Relaxed structures from a DFT study of a free-standing (101) film of 8 cation layers cut from polar orthorhombic (Pca21) ZrO2; polar axis c, with 4 H2O taken up on each face and 1 × (H⁺ taken off on the positive face and H⁺ added on the negative face) per 37 Å² cell

They can include metastable forms, forms that only their symmetry keeps from distorting, and reference structures, such as a clean host or a free molecule. Many lattices were held, and may come from another functional. Learned potentials proposed many of the starting structures, and made any amorphous part.

A film (16 H, 40 O and 16 Zr atoms), relaxed in r2SCAN+rVV10:
72
Lattice="5.0622 0 0 0 7.3253 0 0 0 33.7" pbc="T T F"
H 2.357 4.036 6.994
H 0.48 0.59 7.411
O 2.61 0.661 7.735
H 2.62 1.643 7.679
H 4.389 4.589 7.733
O 0.231 4.955 7.703
O 2.623 3.551 7.782
H 0.087 5.936 7.843
H 3.576 0.42 7.892
O 0.053 0.216 8.191
H 4.114 3.069 8.865
Zr 1.53 4.103 9.512
O 2.752 5.83 9.541
O 4.702 3.124 9.636
Zr 1.511 0.161 9.753
O 2.285 2.098 9.892
O 0.389 5.796 10.405
O 0.316 1.013 11.382
Zr 3.713 2.184 11.377
O 2.368 4.027 11.421
Zr 3.769 5.628 11.501
O 2.749 0.154 11.55
O 4.737 3.864 12.281
Zr 1.339 0.287 13.153
O 2.703 2.088 13.22
O 4.718 6.5 13.273
Zr 1.36 3.749 13.393
O 2.338 5.619 13.371
O 0.331 1.955 14.095
Zr 3.706 5.726 14.987
O 2.33 0.195 15.052
O 0.352 4.612 15.109
Zr 3.709 1.828 15.217
O 2.724 3.708 15.188
O 4.698 0.068 15.962
Zr 1.351 3.83 16.829
O 4.698 2.727 16.93
O 2.718 5.609 16.88
O 2.323 1.821 17.018
Zr 1.354 7.253 17.041
O 0.353 5.494 17.798
Zr 3.706 1.937 18.645
O 0.337 0.816 18.75
O 2.343 3.72 18.726
O 2.721 7.241 18.834
Zr 3.713 5.36 18.888
O 4.717 3.595 19.643
Zr 1.316 0.025 20.459
O 2.663 1.815 20.502
O 2.233 5.37 20.648
O 4.657 6.23 20.619
Zr 1.379 3.448 20.731
O 0.302 1.706 21.474
Zr 3.559 5.508 22.32
O 2.364 7.3 22.279
O 2.915 3.504 22.373
Zr 3.628 1.57 22.493
O 0.392 4.445 22.6
H 1.066 4.888 23.164
H 0.557 7.128 23.301
O 4.651 7.103 23.335
H 0.189 3.311 23.558
O 4.978 2.502 24.129
O 2.508 5.413 24.202
H 1.447 1.69 24.353
O 2.397 1.483 24.516
H 2.466 6.304 24.573
H 4.501 2.906 24.894
H 2.653 2.179 25.159
H 2.935 4.424 25.207
O 3.274 3.653 25.824
H 3.393 4.008 26.706

A film (16 H, 40 O and 16 Zr atoms), relaxed in r2SCAN+rVV10:
72
Lattice="5.0622 0 0 0 7.3253 0 0 0 33.3" pbc="T T F"
H 2.35 4.028 7.002
H 0.473 0.579 7.416
O 2.601 0.656 7.741
H 2.612 1.638 7.685
H 4.379 4.577 7.738
O 0.221 4.945 7.71
O 2.616 3.544 7.791
H 0.077 5.926 7.849
H 3.566 0.413 7.897
O 0.044 0.206 8.195
H 4.104 3.061 8.874
Zr 1.519 4.097 9.519
O 2.74 5.826 9.548
O 4.692 3.116 9.645
Zr 1.499 0.156 9.76
O 2.274 2.092 9.901
O 0.377 5.79 10.411
O 0.303 1.007 11.39
Zr 3.701 2.18 11.387
O 2.356 4.023 11.429
Zr 3.758 5.624 11.507
O 2.735 0.15 11.56
O 4.726 3.86 12.289
Zr 1.326 0.284 13.162
O 2.69 2.085 13.23
O 4.706 6.495 13.281
Zr 1.346 3.746 13.403
O 2.324 5.615 13.381
O 0.317 1.951 14.103
Zr 3.694 5.724 14.994
O 2.318 0.193 15.062
O 0.336 4.606 15.116
Zr 3.696 1.825 15.229
O 2.711 3.706 15.2
O 4.688 0.064 15.968
Zr 1.337 3.825 16.838
O 4.689 2.715 16.94
O 2.708 5.611 16.891
O 2.313 1.819 17.029
Zr 1.34 7.257 17.051
O 0.344 5.495 17.801
Zr 3.693 1.939 18.665
O 2.329 3.719 18.728
O 0.333 0.812 18.768
O 2.723 7.254 18.843
Zr 3.695 5.359 18.875
O 4.696 3.597 19.63
Zr 1.335 0.047 20.473
O 2.649 1.821 20.536
O 2.242 5.386 20.625
O 4.66 6.235 20.63
Zr 1.341 3.462 20.75
O 0.276 1.685 21.473
Zr 3.577 5.512 22.26
O 2.843 3.528 22.408
O 0.356 4.461 22.442
O 2.37 7.28 22.359
Zr 3.635 1.629 22.56
H 0.574 7.161 23.097
H 0.277 3.796 23.179
O 4.7 7.084 23.367
O 4.952 2.487 24.095
H 1.333 2.055 24.345
H 2.552 4.251 24.303
O 2.303 1.757 24.524
O 2.939 5.125 24.481
H 0.312 6.781 24.825
H 4.47 2.701 24.899
H 2.218 5.678 24.879
H 2.173 0.923 25.001
O 1.008 6.655 25.54
H 0.553 6.28 26.298

A film (16 H, 40 O and 16 Zr atoms), relaxed in r2SCAN+rVV10:
72
Lattice="5.0622 0 0 0 7.3253 0 0 0 33.8" pbc="T T F"
H 0.927 4.94 7.017
H 0.449 0.655 7.512
H 3.16 4.279 7.472
O 2.605 0.688 7.807
H 2.651 1.669 7.767
O 0.328 5.004 7.768
O 2.655 3.586 7.912
H 0.111 5.984 7.903
H 3.564 0.423 7.976
O 0.034 0.208 8.259
H 4.062 3.249 8.945
Zr 1.518 4.109 9.611
O 2.754 5.85 9.628
O 4.689 3.151 9.699
Zr 1.505 0.165 9.836
O 2.25 2.104 9.982
O 0.381 5.803 10.464
Zr 3.712 2.202 11.437
O 0.3 1.015 11.458
O 2.376 4.046 11.503
O 2.739 0.167 11.629
Zr 3.77 5.645 11.579
O 4.746 3.878 12.355
Zr 1.34 0.306 13.234
O 2.708 2.105 13.292
O 4.722 6.513 13.35
Zr 1.362 3.765 13.474
O 2.34 5.636 13.452
O 0.337 1.972 14.177
O 2.334 0.214 15.13
Zr 3.709 5.744 15.065
O 0.354 4.628 15.188
Zr 3.711 1.847 15.294
O 2.726 3.724 15.267
O 4.702 0.085 16.039
Zr 1.354 3.846 16.908
O 4.7 2.743 17.008
O 2.722 5.626 16.958
O 2.326 1.837 17.097
Zr 1.358 7.269 17.119
O 0.356 5.511 17.876
Zr 3.709 1.952 18.723
O 0.341 0.833 18.827
O 2.347 3.737 18.804
O 2.725 7.258 18.912
Zr 3.716 5.376 18.966
O 4.722 3.611 19.72
Zr 1.32 0.043 20.537
O 2.667 1.834 20.58
O 2.237 5.387 20.726
O 4.661 6.247 20.696
Zr 1.383 3.467 20.808
O 0.307 1.724 21.551
Zr 3.564 5.525 22.397
O 2.37 7.317 22.356
O 2.92 3.522 22.451
Zr 3.632 1.589 22.571
O 0.397 4.463 22.676
H 1.071 4.906 23.241
H 0.562 7.145 23.379
O 4.656 7.121 23.413
H 0.195 3.328 23.636
O 4.984 2.52 24.207
O 2.513 5.431 24.28
H 1.451 1.705 24.43
O 2.402 1.5 24.593
H 2.472 6.322 24.651
H 4.505 2.923 24.971
H 2.656 2.197 25.236
H 2.938 4.44 25.282
O 3.276 3.668 25.899
H 3.391 4.021 26.783
